Relaxed structures: Pm-3m CsPbCl3(100) on Fd-3m Si(100)

1 cell of CsPbCl3(100) on 2 of Si(100), with [001] along [001]; the film is strained by −3.5% and −3.5% in the plane and +1.3% along its normal. The learned potential PET-MAD placed the film on the substrate, for up to three pairs of terminations. DFT then relaxed up to 6 Å on each side of the interface, with the rest of the substrate held and the rest of the film rigid, and the same atoms of each slab alone.

The interface (12 Cl, 4 Cs, 4 H, 4 Pb and 34 Si atoms), relaxed in r2SCAN+rVV10:
58
Lattice="3.8403 3.8403 0 -3.8403 3.8403 0 0 0 60.48" pbc="T T F"
H -1.917 5.5 7.224
H 1.923 5.5 7.224
H -1.926 3.691 8.374
H 1.915 3.691 8.374
Si -1.92 2.223 8.598
Si 1.92 2.223 8.598
Si -0.001 1.895 9.889
Si -0.001 5.736 9.889
Si 0 3.818 11.246
Si 0 7.658 11.246
Si -1.921 3.842 12.602
Si 1.92 3.842 12.602
Si -1.92 1.92 13.956
Si 1.92 1.92 13.956
Si 0 1.92 15.314
Si 0 5.76 15.314
Si 0 0 16.672
Si 0 3.84 16.672
Si -1.92 3.84 18.03
Si 1.92 3.84 18.03
Si -1.92 1.92 19.387
Si 1.92 1.92 19.387
Si 0 1.92 20.745
Si 0 5.76 20.745
Si 0 0 22.103
Si 0 3.84 22.103
Si -1.92 3.84 23.461
Si 1.92 3.84 23.461
Si -1.92 1.92 24.818
Si 1.92 1.92 24.818
Si 0.001 1.922 26.125
Si 0 5.761 26.236
Si 0.026 0.083 27.543
Si -0.006 3.76 27.548
Si 1.927 3.897 28.881
Si -1.917 3.791 28.963
Si -1.169 5.793 30.034
Si 1.287 5.728 30.271
Cl 1.773 2.165 32.024
Pb -1.253 1.339 32.806
Cl -2.926 3.025 33.873
Cl 2.54 4.646 35.987
Cs -1.155 4.874 36.325
Cl 0.716 2.877 38.823
Pb 2.636 4.797 38.823
Cl 0.715 6.718 38.823
Cs -1.205 4.797 41.671
Cl 2.636 4.797 41.671
Cl 0.716 2.877 44.52
Pb 2.636 4.797 44.52
Cl 0.715 6.718 44.52
Cs -1.205 4.797 47.369
Cl 2.636 4.797 47.369
Cl 0.708 2.896 50.13
Cl 0.701 6.707 50.123
Pb 2.635 4.805 50.316
Cs -1.206 4.803 52.611
Cl 2.618 4.8 53.131

The strained slab of Pm-3m CsPbCl3(100) alone (12 Cl, 4 Cs and 4 Pb atoms), relaxed in r2SCAN+rVV10:
20
Lattice="3.8403 3.8403 0 -3.8403 3.8403 0 0 0 33.6" pbc="T T F"
Pb 2.673 4.841 6.858
Cl 0.753 2.921 7.341
Cl 0.754 6.761 7.341
Cl 2.674 4.841 9.583
Cs -1.165 4.841 9.707
Cl 0.754 2.926 12.464
Pb 2.674 4.846 12.464
Cl 0.754 6.766 12.464
Cs -1.166 4.846 15.312
Cl 2.674 4.846 15.312
Cl 0.754 2.926 18.161
Pb 2.674 4.846 18.161
Cl 0.754 6.766 18.161
Cs -1.166 4.846 21.01
Cl 2.674 4.846 21.01
Cl 0.746 2.944 23.771
Cl 0.74 6.755 23.763
Pb 2.673 4.853 23.956
Cs -1.168 4.851 26.252
Cl 2.656 4.848 26.772

The interface (12 Cl, 4 Cs, 4 H, 4 Pb and 34 Si atoms), relaxed in r2SCAN+rVV10:
58
Lattice="3.8403 3.8403 0 -3.8403 3.8403 0 0 0 60.48" pbc="T T F"
H -1.917 5.5 7.691
H 1.923 5.5 7.691
H -1.926 3.691 8.841
H 1.915 3.691 8.841
Si -1.92 2.223 9.065
Si 1.92 2.223 9.065
Si -0.001 1.895 10.356
Si -0.001 5.736 10.356
Si 0 3.818 11.713
Si 0 7.658 11.713
Si -1.921 3.842 13.069
Si 1.92 3.842 13.069
Si -1.92 1.92 14.423
Si 1.92 1.92 14.423
Si 0 1.92 15.781
Si 0 5.76 15.781
Si 0 0 17.139
Si 0 3.84 17.139
Si -1.92 3.84 18.496
Si 1.92 3.84 18.496
Si -1.92 1.92 19.854
Si 1.92 1.92 19.854
Si 0 1.92 21.212
Si 0 5.76 21.212
Si 0 0 22.57
Si 0 3.84 22.57
Si -1.92 3.84 23.927
Si 1.92 3.84 23.927
Si -1.92 1.92 25.285
Si 1.92 1.92 25.285
Si -0.002 5.76 26.593
Si 0 1.916 26.708
Si 0.02 3.921 28.015
Si -0.001 7.594 28.023
Si 1.913 3.743 29.429
Si -1.915 3.893 29.374
Si -1.076 1.914 30.4
Si 1.291 1.861 30.773
Cl -1.756 2.12 32.641
Cs -0.933 6.704 33.644
Pb -0.984 2.804 35.602
Cl -2.862 4.771 36.072
Cl 0.958 4.753 36.117
Cl -0.967 2.827 38.457
Cs -0.967 6.668 38.457
Pb -0.967 2.827 41.306
Cl -2.887 4.747 41.306
Cl 0.953 4.747 41.306
Cl -0.967 2.827 44.154
Cs -0.967 6.668 44.154
Pb -0.967 2.827 47.003
Cl -2.887 4.747 47.003
Cl 0.953 4.747 47.003
Cs -0.965 6.66 49.77
Cl -0.969 2.82 49.891
Cl -2.889 4.74 52.135
Cl 0.952 4.743 52.132
Pb -0.968 2.824 52.637

The strained slab of Pm-3m CsPbCl3(100) alone (12 Cl, 4 Cs and 4 Pb atoms), relaxed in r2SCAN+rVV10:
20
Lattice="3.8403 3.8403 0 -3.8403 3.8403 0 0 0 33.6" pbc="T T F"
Cl -0.998 2.818 6.851
Cs -0.986 6.659 7.376
Pb -0.99 2.818 9.67
Cl -2.911 4.737 9.837
Cl 0.931 4.739 9.839
Cl -0.989 2.814 12.585
Cs -0.99 6.655 12.585
Pb -0.989 2.814 15.434
Cl -2.91 4.734 15.434
Cl 0.931 4.734 15.434
Cl -0.989 2.814 18.283
Cs -0.99 6.655 18.283
Pb -0.989 2.814 21.131
Cl -2.91 4.734 21.131
Cl 0.931 4.734 21.131
Cs -0.987 6.647 23.899
Cl -0.992 2.807 24.02
Cl -2.912 4.727 26.264
Cl 0.929 4.73 26.26
Pb -0.991 2.811 26.765
